Relaxed point defects in Pb4Zr3TiO12 (I4mm)

Each is one defect in a periodic cell, named by the atoms that it adds and removes. Nearby atoms may have rearranged, and its site needn't be the most stable one. Unless it was free, the lattice is the bulk crystal's, which may come from another functional.

Tl in place of one Pb atom (O48Pb15Ti4TlZr12, charge -1), loosely relaxed in r2SCAN:
80
Lattice="-8.1478 8.1478 0 8.1478 8.1478 0 0 8.1478 -8.5596" pbc="T T T"
Tl 2.023 10.167 -8.277
O -0.077 8.097 -8.063
O -0.02 12.275 -8.11
O -4.021 16.261 -8.115
O 4.065 16.312 -8.092
O 0.022 20.315 -8.096
O -4.094 12.208 -7.955
O 4.078 12.245 -7.97
O -0.001 16.325 -8.047
Ti -4.064 12.226 -6.192
Ti 4.093 12.233 -6.206
Zr 0.009 8.15 -6.09
Zr 0.004 12.227 -6.136
Zr -4.064 16.301 -6.138
Zr 0.002 16.295 -6.07
Zr 4.086 16.297 -6.122
Zr 0.008 20.363 -6.121
O -0.026 6.097 -5.762
O 2.049 8.082 -5.771
O -0.004 10.192 -5.756
O -4.086 10.257 -5.792
O 4.069 10.258 -5.816
O -6.035 12.222 -5.797
O -2.104 12.208 -5.818
O 2.119 12.232 -5.808
O 6.038 12.207 -5.817
O -4.051 14.178 -5.819
O -0.009 14.247 -5.755
O 4.086 14.182 -5.814
O -2.042 16.294 -5.752
O 2.048 16.284 -5.75
O -2.04 8.151 -5.747
O -0.01 18.337 -5.741
Pb -5.981 10.285 -4.26
Pb 2.154 10.334 -4.265
Pb 6.064 10.271 -4.253
Pb -6.018 14.18 -4.252
Pb -2.129 14.173 -4.256
Pb 2.142 14.209 -4.254
Pb -2.092 10.272 -4.243
Pb 6.052 14.175 -4.249
O -0.051 4.067 -3.821
O -4.103 8.119 -3.824
O 4.063 8.129 -3.831
O -4.067 12.23 -3.777
O -0.017 12.198 -3.826
O 4.055 12.207 -3.772
O -0.017 8.132 -3.699
O -0.014 16.279 -3.702
Ti -0.006 8.122 -1.935
Zr 4.079 8.137 -1.856
Ti 0.027 16.314 -1.933
Zr 0.011 4.035 -1.836
Zr -4.106 8.158 -1.837
Zr -4.078 12.21 -1.796
Zr 0.001 12.229 -1.849
Zr 4.083 12.218 -1.793
O -0.102 1.948 -1.625
O 2.03 4.247 -1.581
O -6.204 8.04 -1.621
O -1.958 8.13 -1.556
O 0.001 10.099 -1.55
O -3.964 10.177 -1.58
O -2.031 4.103 -1.477
O -4.067 6.112 -1.479
O 4.118 6.122 -1.468
O -0.019 6.192 -1.538
O 1.963 8.129 -1.544
O 6.17 8.126 -1.537
O 4.075 10.166 -1.49
O -2.019 12.225 -1.469
O 2.031 12.213 -1.49
O -0.022 14.313 -1.534
Pb -1.967 6.196 -0.002
Pb 1.941 6.186 -0.024
Pb 6.183 6.206 0.001
Pb 6.233 10.036 -0.01
Pb -1.91 10.07 -0.023
Pb 1.95 10.094 -0.002
Pb 1.931 14.37 -0.02

Tl in place of one Pb atom (O48Pb15Ti4TlZr12, charge +1), loosely relaxed in r2SCAN:
80
Lattice="-8.1478 8.1478 0 8.1478 8.1478 0 0 8.1478 -8.5596" pbc="T T T"
Pb 1.966 18.207 -8.556
Pb -1.785 10.126 -8.46
Pb -6.044 14.434 -8.501
Pb -1.966 14.384 -8.491
Pb 2.097 14.47 -8.465
Pb -1.894 22.335 -8.452
Pb -1.76 18.269 -8.438
O 0.192 11.723 -8.067
O -4.338 16.166 -8.074
O 3.84 16.187 -8.092
O 0.07 16.468 -8.056
O -0.063 20.198 -8.098
O -4.143 12.339 -7.978
O 3.993 12.36 -7.954
O 0.364 8.633 -7.937
Ti -4.055 12.228 -6.221
Ti 4.083 12.24 -6.192
Zr 0.092 12.179 -6.079
Zr -4.081 16.32 -6.101
Zr 0.018 16.296 -6.062
Zr 4.094 16.322 -6.111
Zr 0.06 20.389 -6.116
O -0.271 6.148 -6.033
O -0.242 14.221 -6.026
Zr 0.067 8.194 -5.94
O -2.026 8.424 -5.935
O -4.251 10.28 -5.914
O 3.922 10.276 -5.864
O -2.106 12.067 -5.897
O 6.011 12.13 -5.881
O -2.056 16.472 -5.933
O -6.049 12.342 -5.778
O -4.01 14.176 -5.765
O 4.146 14.217 -5.764
O 2.123 12.354 -5.712
O 2.041 16.16 -5.694
O 0.049 18.356 -5.682
O 2.059 8.002 -5.57
O 0.122 10.216 -5.466
Pb -2.076 10.27 -4.26
Pb 6.073 10.28 -4.277
Pb -1.955 14.107 -4.269
Pb 6.123 14.097 -4.26
Pb -5.914 10.296 -4.227
Pb 2.289 14.202 -4.172
Pb 2.266 10.274 -4.135
Pb -5.772 14.173 -4.14
O -0.194 4.238 -3.843
O 4.129 8.195 -3.803
O -4.042 8.312 -3.81
O -0.114 12.432 -3.819
O -0.17 16.061 -3.766
O -0.127 8.007 -3.685
O -4.093 12.096 -3.714
O 4.17 12.2 -3.733
Ti -0.049 16.239 -2.012
Zr -0.029 4.117 -1.875
Ti 0.004 8.128 -1.915
O -0.178 1.915 -1.787
Zr 4.148 8.147 -1.821
Zr -4.056 8.179 -1.824
Zr 0.025 12.233 -1.839
O -6.264 8.121 -1.692
Zr -4.087 12.199 -1.72
Zr 4.101 12.203 -1.742
O 1.962 3.902 -1.572
O 3.866 6.09 -1.569
O 1.935 8.182 -1.605
O -0.063 10.109 -1.647
O 2.035 12.175 -1.572
O -4.156 6.147 -1.541
O -2.001 8.145 -1.457
O 4.093 10.164 -1.476
O -0.036 6.178 -1.44
O 6.184 8.025 -1.42
O -2.056 12.241 -1.441
O -0.042 14.321 -1.397
O -2.011 4.151 -1.296
O -4.3 10.156 -1.245
Tl -6.359 10.08 -0.244

Tl in place of one Pb atom (O48Pb15Ti4TlZr12, atomic moments summing to 0.8 μB), loosely relaxed in r2SCAN:
80
Lattice="-8.1478 8.1478 0 8.1478 8.1478 0 0 8.1478 -8.5596" pbc="T T T"
Pb -1.924 10.056 -8.514
Tl 1.793 10.09 -8.48
Pb -2 14.343 -8.525
Pb -6.147 14.355 -8.534
Pb 2.016 14.359 -8.533
Pb -1.922 18.185 -8.521
Pb 1.953 18.193 -8.537
Pb -1.948 22.384 -8.512
O 0.076 11.99 -8.089
O -4.117 16.241 -8.106
O 3.912 16.255 -8.091
O 0.078 16.386 -8.053
O -0.006 20.345 -8.102
O 0.108 8.343 -8.022
O -4.13 12.313 -7.955
O 4.058 12.316 -7.967
Ti -4.071 12.246 -6.189
Ti 4.075 12.241 -6.195
Zr 0.01 12.181 -6.093
Zr -4.076 16.301 -6.118
Zr 0.009 16.296 -6.074
Zr 4.077 16.28 -6.113
Zr 0.011 20.371 -6.124
Zr 0.006 8.175 -6.012
O -2.045 8.362 -5.87
O -4.201 10.277 -5.855
O -2.104 12.133 -5.857
O -0.106 14.238 -5.859
O -0.157 6.121 -5.839
O 3.962 10.27 -5.848
O 6.027 12.148 -5.839
O -6.051 12.336 -5.775
O 2.12 12.331 -5.763
O -3.994 14.192 -5.763
O 4.149 14.197 -5.774
O -2.042 16.432 -5.836
O 2.049 8.004 -5.682
O 2.041 16.211 -5.674
O 0.106 18.349 -5.701
O 0.174 10.197 -5.619
Pb 6.021 10.248 -4.253
Pb -5.995 10.267 -4.259
Pb -2.233 10.24 -4.214
Pb 2.188 10.285 -4.219
Pb -2.026 14.127 -4.236
Pb 6.107 14.076 -4.214
Pb -5.98 14.19 -4.228
Pb 2.117 14.167 -4.232
O -0.131 4.185 -3.818
O 4.122 8.232 -3.816
O -4.01 8.295 -3.818
O -4.025 12.146 -3.768
O 4.129 12.176 -3.755
O -0.047 12.364 -3.814
O -0.078 8.037 -3.678
O -0.105 16.165 -3.701
Ti -0.012 8.109 -1.908
Ti -0.026 16.274 -1.936
Zr -0.008 4.049 -1.837
Zr 4.091 8.143 -1.837
Zr -4.102 8.184 -1.832
Zr -4.082 12.193 -1.782
Zr 0.003 12.211 -1.831
Zr 4.084 12.218 -1.771
O -0.19 1.946 -1.683
O 2.022 3.966 -1.559
O -6.201 8.221 -1.624
O 1.95 8.217 -1.585
O -0.104 10.113 -1.596
O -4.149 6.135 -1.517
O 3.942 6.113 -1.52
O 0.06 6.168 -1.464
O 6.17 8.043 -1.46
O -1.962 8.057 -1.472
O -3.826 10.182 -1.473
O 2.03 12.175 -1.515
O -2.032 12.407 -1.461
O -2.029 4.203 -1.397
O 4.161 10.175 -1.43
O 0.065 14.349 -1.449
